Relaxed structures from a DFT study of these cases:
- an O vacancy with added H near the interface of amorphous Al2O3 on β-Ga2O3(-201)
- an O vacancy near the interface of amorphous Al2O3 on β-Ga2O3(-201)

They can include metastable forms and reference structures, such as a clean host or a free molecule. Learned potentials proposed many of the starting structures, and made any amorphous part.

A periodic cell (Al48Ga60HO162, charge -1), relaxed in r2SCAN:
271
Lattice="10.5862 0 0 0.3246 10.5813 0 0 0 25.3893" pbc="T T T"
Al 0.453 9.944 0.025
Ga 5.96 8.694 0.118
Ga 3.668 6.669 0.222
Ga 9.867 2.265 0.343
Ga 7.817 0.159 0.412
Ga 1.679 4.248 0.444
O 3.37 4.866 0.812
O 5.44 6.952 0.772
O 7.598 9.088 1.019
O 0.975 2.68 1.071
O 0.392 5.529 1.06
O 8.381 6.148 1.149
O 4.754 9.97 1.094
O 9.582 0.482 1.166
O 3.87 1.927 1.237
O 6.19 4.035 1.156
O 6.642 1.451 1.255
O 2.593 7.711 1.268
O 10.48 8.505 1.295
O 1.838 10.445 1.304
O 8.789 3.406 1.38
Ga 6.444 5.895 2.02
Ga 4.325 3.778 2.092
Ga 2.065 1.621 2.233
Ga 1.029 7.204 2.249
Ga 8.683 8.037 2.176
Ga 3.197 9.29 2.165
Ga 5.053 0.809 2.424
Ga 7.258 2.917 2.481
Ga 9.369 4.963 2.475
Ga 10.833 10.132 2.626
O 4.922 5.327 3.119
O 7.108 7.377 3.132
O 2.745 3.232 3.16
O 9.884 6.732 3.249
O 3.302 0.4 3.294
O 5.492 2.542 3.331
O 7.652 4.657 3.344
O 2.07 6.037 3.405
O 4.275 8.195 3.392
O 1.476 8.85 3.397
O 9.243 9.466 3.429
O 0.615 1.102 3.47
O 10.52 3.934 3.54
O 6.45 10.264 3.489
O 8.326 1.783 3.575
Ga 3.772 6.51 3.97
Ga 5.972 8.544 4.003
Ga 7.787 0.121 4.143
Ga 1.643 4.381 4.086
Ga 10.002 2.283 4.162
Ga 9.743 6.893 5.137
Ga 3.171 0.54 5.159
Ga 5.361 2.672 5.198
Ga 7.535 4.801 5.204
Ga 1.349 8.98 5.248
O 4.88 0.975 5.694
O 7.062 3.108 5.733
O 9.26 5.201 5.679
O 0.857 7.28 5.691
O 3.04 9.448 5.735
O 2.04 1.748 5.948
O 4.192 3.864 5.923
O 1.462 4.52 5.945
O 6.347 5.994 5.871
O 3.642 6.623 5.861
O 8.585 8.08 5.909
O 5.821 8.713 5.866
O 10.762 10.232 5.907
O 7.685 0.305 5.969
O 9.858 2.421 5.999
Ga 4.827 5.406 6.927
Ga 7.025 7.505 6.93
Ga 4.086 8.362 6.923
Ga 0.482 1.159 6.974
Ga 8.094 2.04 7
Ga 2.649 3.284 6.972
Ga 10.248 4.201 7.03
Ga 1.834 6.27 7.003
Ga 9.219 9.616 6.96
Ga 6.228 10.514 6.974
O 7.391 9.292 7.904
O 4.676 9.914 7.945
O 9.31 0.785 8.001
O 6.523 1.482 7.974
O 0.903 2.935 7.998
O 8.717 3.552 8.026
O 3.072 5.039 7.988
O 0.258 5.749 8.014
O 8.043 6.306 8.037
O 5.268 7.131 7.968
O 2.548 7.788 7.963
O 10.396 8.556 8.036
O 1.535 0.099 8.2
O 3.702 2.212 8.191
O 5.856 4.329 8.192
Ga 3.229 0.527 8.751
Ga 5.381 2.66 8.779
Ga 7.548 4.74 8.8
Ga 9.632 7.002 8.802
Ga 1.41 8.985 8.768
H 8.581 8.112 9.307
Ga 5.152 7.222 9.84
Ga 7.498 9.209 9.829
Ga 9.228 0.931 9.861
Ga 0.816 3.026 9.861
Ga 2.998 5.125 9.862
O 0.35 1.341 10.415
O 2.519 3.44 10.411
O 4.689 5.543 10.437
O 3.16 0.617 10.614
O 8.053 2.125 10.618
O 5.316 2.734 10.644
O 6.759 7.639 10.566
O 3.99 8.421 10.597
O 1.27 9.079 10.628
O 9.083 9.915 10.569
O 6.276 10.474 10.589
O 10.24 4.194 10.653
O 7.484 4.879 10.668
O 1.869 6.31 10.683
O 9.736 6.923 10.739
Ga 1.381 0.251 11.638
Ga 6.519 1.458 11.588
Ga 4.701 9.938 11.57
Ga 3.567 2.375 11.66
Ga 8.679 3.641 11.669
Ga 5.727 4.503 11.718
Ga 0.294 5.723 11.675
Ga 7.912 6.601 11.729
Ga 2.468 7.856 11.669
Ga 10.114 8.714 11.683
O 2.019 1.782 12.649
O 4.768 1.139 12.694
O 6.951 3.277 12.732
O 4.153 3.923 12.673
O 8.549 8.151 12.69
O 2.906 9.591 12.661
O 10.766 10.252 12.688
O 9.73 2.552 12.842
O 9.124 5.367 12.797
O 6.355 6.012 12.762
O 0.733 7.529 12.801
O 7.524 0.453 12.875
O 1.318 4.656 12.866
O 3.49 6.823 12.949
O 5.677 8.906 12.866
Ga 9.242 0.867 13.343
Ga 0.842 2.972 13.386
Ga 2.993 5.128 13.449
Ga 7.377 9.34 13.397
Ga 5.188 7.246 13.46
Al 2.815 9.717 14.426
Al 4.692 1.193 14.494
Al 6.902 3.36 14.52
Al 9.156 5.466 14.606
Al 0.589 7.626 14.599
O 6.31 1.747 15.012
O 4.466 10.147 14.954
O 8.553 3.846 15.101
O 0.207 5.958 15.123
O 1.321 0.225 15.157
O 9.104 0.969 15.19
O 0.759 2.897 15.221
O 5.682 4.503 15.213
O 2.193 8.221 15.161
O 3.549 2.291 15.348
O 2.901 5.032 15.263
O 8.034 6.654 15.329
O 5.351 7.355 15.316
O 7.282 9.474 15.251
O 10.012 8.736 15.402
Al 6.447 6.046 15.908
Al 1.884 1.699 16.002
Al 7.329 0.647 16.099
Al 4.082 3.878 16.091
Al 9.661 2.705 16.213
Al 5.583 9.039 16.158
Al 10.519 10.337 16.171
Al 1.376 5.143 16.438
Al 8.477 8.282 16.418
Al 2.364 8.297 16.959
O 5.674 0.111 17.073
O 0.125 1.356 17.128
O 7.994 2.213 17.104
O 10.494 4.159 17.183
O 8.748 10.177 17.227
O 1.528 6.77 17.348
O 6.767 8.071 17.338
O 3.97 9.035 17.264
O 2.659 4.156 17.428
O 6.93 5.236 17.397
O 2.626 1.025 17.547
O 1.058 9.436 17.461
O 5.102 3.499 17.668
O 9.325 7.181 17.704
Al 4.116 0.131 17.911
Al 6.983 3.394 18.091
Al 1.098 0.412 18.282
Al 8.21 5.943 18.357
Al 3.818 4.108 18.72
Al 0.341 7.425 18.68
Al 7.807 0.557 18.787
Al 10.227 4.106 18.912
O 8.473 4.255 18.983
Al 6.638 8.28 19.104
O 6.626 1.918 19.182
O 10.719 5.745 19.553
O 2.111 7.906 19.63
O 4.372 0.441 19.665
O 4.18 5.558 19.657
O 7.486 6.81 19.717
O 4.933 8.339 19.712
O 7.553 9.646 19.691
O 9.149 0.695 19.877
O 0.469 2.877 19.862
O 10.304 8.585 19.918
O 1.173 0.173 19.956
O 3.491 2.94 20.007
Al 3.617 7.174 20.106
Al 5.215 2.065 20.282
Al 1.942 3.072 20.824
Al 1.231 9.104 20.85
Al 4.413 9.712 20.793
Al 10.529 1.28 20.894
Al 9.055 9.617 20.851
O 5.817 3.721 20.977
Al 5.033 5.3 21.34
Al 0.33 5.825 21.3
Al 7.989 6.505 21.39
O 1.668 4.664 21.672
O 9.242 5.246 21.831
O 4.09 6.864 21.796
O 2.915 9.431 21.77
O 8.64 8.044 21.92
O 10.598 10.247 21.913
O 5.388 1.479 21.982
O 1.573 1.827 21.958
O 0.902 7.331 21.999
O 6.41 6.245 22.073
O 5.548 9.32 22.079
O 9.493 2.218 22.229
O 8.14 10.563 22.307
Al 6.158 0.074 22.744
Al 5.607 3.139 22.769
O 4.29 4.416 22.769
Al 5.482 7.648 22.824
Al 8.889 3.743 22.891
Al 9.258 0.653 23.208
Al 2.649 4.766 23.175
O 7.192 3.713 23.494
Al 3.099 9.42 23.559
Al 1.734 1.727 23.683
Al 0.974 7.378 23.733
Al 8.621 8.296 23.672
O 6.913 7.968 23.988
O 3.053 0.54 24.104
O 2.058 3.414 24.152
O 2.192 6.143 24.209
O 9.86 7.045 24.233
O 4.265 8.17 24.182
O 1.519 8.962 24.255
O 0.231 1.033 24.352
O 5.272 2.426 24.413
O 9.757 4.156 24.396
O 9.408 9.733 24.392
O 6.196 10.505 24.498
O 8.253 1.676 24.666
Al 4.487 0.979 25.152
Al 6.82 2.894 25.157
Al 9.577 5.662 25.293

A periodic cell (Al48Ga60HO162, charge -1), relaxed in r2SCAN:
271
Lattice="10.5862 0 0 0.3246 10.5813 0 0 0 25.3893" pbc="T T T"
Al 0.463 9.933 0.017
Ga 5.97 8.68 0.117
Ga 3.682 6.654 0.216
Ga 9.876 2.247 0.341
Ga 7.822 0.144 0.405
Ga 1.696 4.227 0.446
O 3.385 4.852 0.806
O 5.455 6.936 0.765
O 7.612 9.07 1.016
O 0.984 2.66 1.067
O 6.204 4.023 1.15
O 0.408 5.511 1.058
O 8.398 6.134 1.143
O 4.767 9.954 1.086
O 9.589 0.462 1.159
O 6.653 1.438 1.245
O 3.882 1.911 1.226
O 2.609 7.698 1.263
O 10.492 8.485 1.287
O 1.85 10.425 1.294
O 8.799 3.387 1.377
Ga 6.458 5.878 2.011
Ga 4.345 3.76 2.084
Ga 2.077 1.595 2.223
Ga 1.047 7.188 2.239
Ga 8.697 8.015 2.167
Ga 3.216 9.275 2.163
Ga 5.063 0.796 2.421
Ga 7.269 2.893 2.482
Ga 9.38 4.943 2.466
Ga 10.842 10.105 2.612
O 2.753 3.216 3.132
O 4.941 5.314 3.111
O 7.129 7.354 3.132
O 9.902 6.71 3.244
O 3.314 0.385 3.283
O 5.501 2.527 3.319
O 7.667 4.642 3.336
O 2.087 6.029 3.403
O 4.302 8.175 3.384
O 1.489 8.828 3.386
O 9.264 9.432 3.434
O 0.62 1.071 3.457
O 10.524 3.914 3.538
O 6.465 10.247 3.475
O 8.341 1.749 3.565
Ga 1.655 4.363 4.05
Ga 3.794 6.493 3.966
Ga 5.997 8.529 3.999
Ga 7.8 0.089 4.138
Ga 10.017 2.255 4.153
Ga 9.762 6.883 5.124
Ga 3.185 0.537 5.158
Ga 5.371 2.667 5.196
Ga 7.557 4.778 5.193
Ga 1.385 8.964 5.235
O 4.897 0.967 5.682
O 7.088 3.082 5.687
O 9.27 5.203 5.694
O 0.862 7.281 5.709
O 3.079 9.428 5.69
O 4.206 3.906 5.843
O 2.009 1.746 5.87
O 1.471 4.519 5.907
O 3.675 6.628 5.856
O 5.9 8.69 5.864
O 7.713 0.225 5.966
O 9.861 2.393 5.986
O 6.409 5.949 5.954
O 8.628 8.045 5.96
O 10.817 10.175 5.987
Ga 2.64 3.302 6.875
Ga 4.099 8.343 6.904
Ga 0.539 1.143 7.011
Ga 8.129 2.04 6.974
Ga 10.261 4.161 6.998
Ga 4.853 5.358 6.968
Ga 1.891 6.271 6.968
Ga 7.056 7.484 6.962
Ga 9.25 9.594 6.989
Ga 6.269 10.483 6.96
O 6.601 1.468 7.895
O 2.521 7.815 7.935
O 4.707 9.849 7.873
O 9.346 0.777 7.998
O 0.87 2.925 7.976
O 8.709 3.589 7.995
O 3.093 5.081 7.968
O 0.335 5.684 7.987
O 5.286 7.106 7.97
O 7.473 9.226 8
O 3.603 2.326 8.075
O 1.637 0.117 8.229
O 5.846 4.239 8.223
O 8.076 6.406 8.216
O 10.299 8.54 8.22
Ga 3.395 0.591 8.787
Ga 5.326 2.503 8.811
Ga 7.519 4.738 8.797
Ga 9.768 6.868 8.788
Ga 1.418 9.027 8.767
H 4.915 0.974 9.358
Ga 0.802 3.038 9.838
Ga 2.991 5.143 9.839
Ga 5.17 7.257 9.833
Ga 9.198 0.916 9.851
Ga 7.377 9.337 9.868
O 0.3 1.368 10.42
O 2.495 3.469 10.415
O 4.666 5.599 10.443
O 6.866 7.66 10.418
O 9.067 9.807 10.41
O 8.037 2.104 10.637
O 10.225 4.233 10.629
O 4.015 8.447 10.617
O 1.261 9.089 10.634
O 3.065 0.63 10.699
O 5.311 2.831 10.726
O 7.477 4.891 10.672
O 1.836 6.332 10.659
O 9.669 6.991 10.657
O 6.288 10.471 10.8
Ga 1.362 0.289 11.634
Ga 8.669 3.654 11.648
Ga 2.461 7.872 11.65
Ga 6.486 1.54 11.676
Ga 3.535 2.409 11.687
Ga 5.691 4.521 11.709
Ga 0.263 5.763 11.666
Ga 7.889 6.622 11.708
Ga 10.096 8.738 11.661
Ga 4.631 9.982 11.652
O 10.717 10.287 12.641
O 4.734 1.175 12.745
O 1.985 1.818 12.685
O 4.12 3.96 12.706
O 6.324 6.056 12.716
O 8.519 8.184 12.652
O 2.873 9.588 12.69
O 9.712 2.596 12.85
O 6.953 3.301 12.759
O 9.119 5.42 12.775
O 0.681 7.535 12.782
O 7.529 0.479 12.896
O 1.283 4.697 12.869
O 5.652 8.903 12.887
O 3.453 6.848 12.957
Ga 9.237 0.909 13.357
Ga 0.82 3.016 13.4
Ga 7.352 9.367 13.389
Ga 2.956 5.157 13.462
Ga 5.154 7.252 13.476
Al 2.794 9.73 14.446
Al 4.668 1.217 14.535
Al 6.891 3.382 14.542
Al 9.14 5.492 14.594
Al 0.566 7.641 14.59
O 6.294 1.769 15.031
O 4.444 10.163 14.972
O 8.545 3.876 15.101
O 0.187 5.977 15.124
O 1.296 0.242 15.163
O 9.099 0.994 15.201
O 0.741 2.924 15.236
O 5.668 4.53 15.221
O 2.165 8.232 15.167
O 2.877 5.056 15.277
O 8.015 6.676 15.319
O 5.327 7.363 15.329
O 7.266 9.489 15.25
O 3.526 2.314 15.374
O 9.994 8.756 15.394
Al 6.436 6.069 15.926
Al 1.859 1.718 16.016
Al 7.316 0.663 16.105
Al 4.064 3.904 16.099
Al 9.647 2.728 16.22
Al 5.568 9.05 16.16
Al 10.507 10.354 16.174
Al 1.358 5.155 16.446
Al 8.463 8.294 16.412
Al 2.346 8.303 16.966
O 5.658 0.118 17.076
O 0.117 1.374 17.137
O 7.984 2.236 17.1
O 10.477 4.178 17.195
O 8.734 10.192 17.228
O 6.756 8.075 17.335
O 3.953 9.04 17.269
O 2.646 4.17 17.44
O 6.933 5.244 17.4
O 1.511 6.778 17.354
O 1.041 9.446 17.462
O 2.612 1.03 17.553
O 5.096 3.514 17.672
O 9.315 7.192 17.7
Al 4.099 0.134 17.916
Al 6.975 3.403 18.097
Al 1.085 0.419 18.288
Al 8.214 5.945 18.36
Al 3.811 4.112 18.726
Al 0.329 7.427 18.681
Al 7.801 0.556 18.796
Al 10.218 4.107 18.923
O 8.465 4.258 18.996
Al 6.635 8.279 19.104
O 6.622 1.917 19.179
O 10.707 5.75 19.557
O 2.11 7.908 19.628
O 4.368 0.442 19.668
O 4.178 5.56 19.661
O 7.486 6.812 19.717
O 4.932 8.339 19.712
O 7.551 9.643 19.694
O 9.15 0.693 19.877
O 0.467 2.877 19.864
O 10.302 8.586 19.919
O 1.173 0.172 19.959
O 3.489 2.939 20.009
Al 3.615 7.176 20.11
Al 5.212 2.064 20.281
Al 1.941 3.069 20.825
Al 4.415 9.711 20.795
Al 10.53 1.276 20.896
Al 1.233 9.102 20.85
Al 9.056 9.613 20.854
O 5.817 3.719 20.974
Al 5.034 5.298 21.339
Al 0.331 5.824 21.303
Al 7.991 6.499 21.388
O 1.669 4.661 21.672
O 9.244 5.241 21.832
O 4.093 6.862 21.797
O 2.919 9.427 21.769
O 8.645 8.037 21.919
O 10.601 10.242 21.913
O 5.393 1.475 21.978
O 1.577 1.822 21.957
O 0.907 7.328 21.997
O 6.413 6.238 22.071
O 5.552 9.316 22.079
O 9.498 2.212 22.227
O 8.145 10.56 22.302
Al 6.165 0.07 22.741
Al 5.613 3.135 22.767
O 4.295 4.411 22.769
Al 5.488 7.643 22.823
Al 8.895 3.736 22.89
Al 9.262 0.646 23.207
Al 2.653 4.757 23.174
O 7.199 3.705 23.491
Al 3.109 9.411 23.558
Al 1.743 1.716 23.681
Al 0.985 7.37 23.73
Al 8.63 8.283 23.671
O 6.921 7.958 23.985
O 3.064 0.531 24.098
O 2.067 3.403 24.15
O 2.201 6.136 24.206
O 9.871 7.034 24.229
O 4.274 8.161 24.181
O 0.24 1.021 24.348
O 1.528 8.953 24.251
O 5.282 2.416 24.407
O 9.766 4.145 24.392
O 9.415 9.722 24.386
O 6.212 10.496 24.495
O 8.264 1.664 24.66
Al 4.5 0.967 25.147
Al 6.83 2.881 25.154
Al 9.594 5.649 25.287

A periodic cell (Al48Ga60HO162, charge -1), relaxed in r2SCAN:
271
Lattice="10.5862 0 0 0.3246 10.5813 0 0 0 25.3893" pbc="T T T"
Al 0.45 9.939 0.025
Ga 5.956 8.688 0.121
Ga 3.664 6.665 0.221
Ga 9.861 2.261 0.343
Ga 7.813 0.154 0.414
Ga 1.676 4.242 0.448
O 3.368 4.862 0.813
O 5.436 6.946 0.774
O 7.595 9.082 1.021
O 0.968 2.674 1.073
O 0.389 5.525 1.061
O 4.749 9.963 1.091
O 9.577 0.476 1.167
O 3.866 1.921 1.232
O 6.184 4.032 1.163
O 8.376 6.143 1.152
O 6.637 1.447 1.255
O 2.592 7.706 1.273
O 10.478 8.5 1.296
O 1.835 10.436 1.302
O 8.784 3.399 1.389
Ga 6.433 5.895 2.029
Ga 4.323 3.775 2.093
Ga 2.063 1.61 2.226
Ga 8.676 8.031 2.179
Ga 3.197 9.284 2.17
Ga 1.027 7.199 2.25
Ga 5.046 0.802 2.421
Ga 7.251 2.909 2.486
Ga 9.362 4.962 2.474
Ga 10.83 10.119 2.624
O 2.74 3.228 3.146
O 4.916 5.324 3.132
O 7.1 7.373 3.142
O 9.878 6.731 3.246
O 3.296 0.395 3.288
O 5.485 2.536 3.332
O 7.649 4.651 3.353
O 2.067 6.033 3.409
O 4.282 8.187 3.396
O 1.476 8.842 3.402
O 9.241 9.46 3.43
O 0.61 1.09 3.465
O 10.514 3.941 3.541
O 6.439 10.256 3.487
O 8.317 1.77 3.58
Ga 3.763 6.512 3.979
Ga 5.971 8.542 4.028
Ga 7.775 0.107 4.142
Ga 9.999 2.28 4.138
Ga 1.645 4.371 4.081
Ga 9.728 6.912 5.129
Ga 3.161 0.546 5.155
Ga 5.352 2.666 5.199
Ga 7.54 4.793 5.21
Ga 1.37 8.964 5.26
O 4.867 0.974 5.7
O 7.058 3.097 5.727
O 9.249 5.231 5.708
O 0.843 7.273 5.695
O 3.074 9.434 5.701
O 2.032 1.784 5.89
O 4.201 3.874 5.923
O 1.476 4.518 5.935
O 6.376 5.984 5.928
O 3.634 6.636 5.878
O 8.545 8.085 5.878
O 5.833 8.725 5.898
O 10.77 10.188 5.947
O 7.642 0.26 5.968
O 9.869 2.434 5.97
Ga 4.82 5.415 6.939
Ga 7.027 7.512 6.945
Ga 0.488 1.165 6.96
Ga 8.074 2.06 7.015
Ga 2.656 3.279 6.961
Ga 10.277 4.157 6.971
Ga 1.858 6.295 7.002
Ga 4.035 8.392 6.989
Ga 9.203 9.605 6.962
Ga 6.24 10.492 6.957
O 9.248 0.845 7.92
O 1.663 0.104 8.037
O 6.505 1.469 7.971
O 0.91 2.911 7.991
O 8.706 3.613 7.98
O 3.088 5.059 7.989
O 0.333 5.643 8.013
O 5.242 7.141 7.978
O 2.433 7.875 7.963
O 7.448 9.236 7.986
O 4.733 9.903 7.987
O 10.224 8.411 8.055
O 3.715 2.228 8.189
O 5.87 4.343 8.194
O 8.047 6.433 8.198
Ga 3.265 0.535 8.757
Ga 5.391 2.67 8.778
Ga 7.553 4.775 8.793
Ga 9.749 6.826 8.791
Ga 1.229 9.12 8.787
H 10.762 10.234 9.308
Ga 9.351 0.751 9.833
Ga 5.19 7.224 9.849
Ga 0.821 3.065 9.854
Ga 3.007 5.133 9.863
Ga 7.328 9.328 9.852
O 2.534 3.45 10.409
O 4.701 5.556 10.438
O 6.878 7.638 10.429
O 3.133 0.625 10.619
O 0.354 1.464 10.563
O 8.133 2.011 10.613
O 5.333 2.749 10.644
O 10.231 4.251 10.617
O 4.049 8.411 10.636
O 8.934 9.761 10.563
O 6.172 10.553 10.591
O 7.492 4.852 10.663
O 1.853 6.291 10.687
O 9.677 6.972 10.658
O 1.322 9.013 10.71
Ga 1.382 0.257 11.647
Ga 6.545 1.481 11.589
Ga 8.706 3.584 11.601
Ga 2.495 7.834 11.65
Ga 4.656 9.968 11.631
Ga 3.559 2.381 11.67
Ga 5.733 4.492 11.706
Ga 0.273 5.748 11.698
Ga 7.919 6.598 11.722
Ga 10.104 8.703 11.683
O 4.761 1.148 12.704
O 2.047 1.772 12.7
O 6.962 3.26 12.715
O 4.16 3.929 12.672
O 6.348 6.031 12.714
O 8.558 8.114 12.722
O 2.923 9.601 12.684
O 10.727 10.262 12.653
O 9.137 5.387 12.774
O 0.688 7.485 12.803
O 5.709 8.892 12.837
O 7.515 0.44 12.874
O 9.717 2.585 12.876
O 1.317 4.646 12.859
O 3.483 6.823 12.957
Ga 9.228 0.888 13.333
Ga 0.847 2.965 13.389
Ga 2.987 5.122 13.448
Ga 7.397 9.324 13.406
Ga 5.185 7.249 13.454
Al 2.815 9.714 14.442
Al 4.688 1.192 14.5
Al 6.906 3.353 14.508
Al 9.154 5.465 14.59
Al 0.575 7.613 14.6
O 6.31 1.744 15.01
O 4.474 10.137 14.953
O 8.548 3.85 15.095
O 0.202 5.945 15.127
O 1.315 0.219 15.162
O 9.1 0.967 15.185
O 0.758 2.898 15.228
O 5.685 4.5 15.199
O 2.18 8.214 15.158
O 2.9 5.028 15.263
O 8.032 6.649 15.323
O 5.354 7.351 15.308
O 7.282 9.469 15.256
O 3.549 2.285 15.359
O 10.006 8.731 15.403
Al 6.447 6.039 15.904
Al 1.879 1.697 16.006
Al 7.329 0.646 16.099
Al 4.08 3.876 16.089
Al 9.658 2.706 16.212
Al 5.583 9.034 16.158
Al 10.514 10.335 16.169
Al 1.369 5.132 16.438
Al 8.473 8.277 16.418
Al 2.356 8.288 16.958
O 5.669 0.106 17.074
O 0.12 1.351 17.129
O 7.991 2.213 17.1
O 10.487 4.154 17.188
O 8.744 10.176 17.228
O 1.522 6.762 17.348
O 6.762 8.066 17.338
O 3.963 9.028 17.259
O 2.653 4.149 17.427
O 6.927 5.232 17.394
O 2.62 1.017 17.549
O 1.052 9.428 17.462
O 5.099 3.501 17.665
O 9.32 7.178 17.704
Al 4.11 0.123 17.912
Al 6.979 3.391 18.088
Al 1.092 0.405 18.282
Al 8.205 5.939 18.357
Al 3.813 4.104 18.718
Al 0.335 7.42 18.68
Al 7.801 0.552 18.788
Al 10.219 4.101 18.916
O 8.466 4.251 18.986
Al 6.633 8.274 19.104
O 6.621 1.914 19.179
O 10.711 5.741 19.555
O 2.105 7.9 19.63
O 4.368 0.435 19.666
O 4.175 5.553 19.657
O 7.481 6.804 19.718
O 4.927 8.335 19.71
O 7.548 9.64 19.692
O 9.143 0.691 19.879
O 0.463 2.872 19.864
O 10.299 8.58 19.919
O 1.167 0.167 19.956
O 3.487 2.935 20.005
Al 3.612 7.169 20.106
Al 5.211 2.06 20.282
Al 1.938 3.067 20.823
Al 4.408 9.707 20.794
Al 10.524 1.275 20.894
Al 1.226 9.098 20.85
Al 9.05 9.611 20.852
O 5.812 3.716 20.978
Al 5.028 5.295 21.34
Al 0.325 5.82 21.302
Al 7.984 6.499 21.391
O 1.664 4.659 21.673
O 9.237 5.24 21.834
O 4.086 6.859 21.795
O 2.911 9.425 21.77
O 8.635 8.038 21.921
O 10.593 10.242 21.914
O 5.384 1.473 21.981
O 1.57 1.822 21.958
O 0.897 7.325 22
O 6.405 6.239 22.074
O 5.543 9.314 22.08
O 9.489 2.213 22.231
O 8.136 10.557 22.308
Al 6.154 0.068 22.744
Al 5.602 3.134 22.769
O 4.285 4.41 22.77
Al 5.477 7.642 22.825
Al 8.883 3.738 22.894
Al 9.253 0.648 23.209
Al 2.644 4.76 23.176
O 7.186 3.709 23.496
Al 3.094 9.414 23.56
Al 1.729 1.721 23.683
Al 0.969 7.372 23.734
Al 8.616 8.291 23.672
O 6.908 7.963 23.99
O 3.048 0.534 24.102
O 2.053 3.409 24.154
O 2.187 6.138 24.21
O 9.854 7.04 24.234
O 4.26 8.162 24.182
O 1.514 8.956 24.256
O 0.227 1.028 24.352
O 5.266 2.421 24.413
O 9.749 4.149 24.401
O 9.403 9.728 24.393
O 6.193 10.5 24.498
O 8.248 1.672 24.668
Al 4.483 0.972 25.151
Al 6.813 2.888 25.159
Al 9.572 5.658 25.294
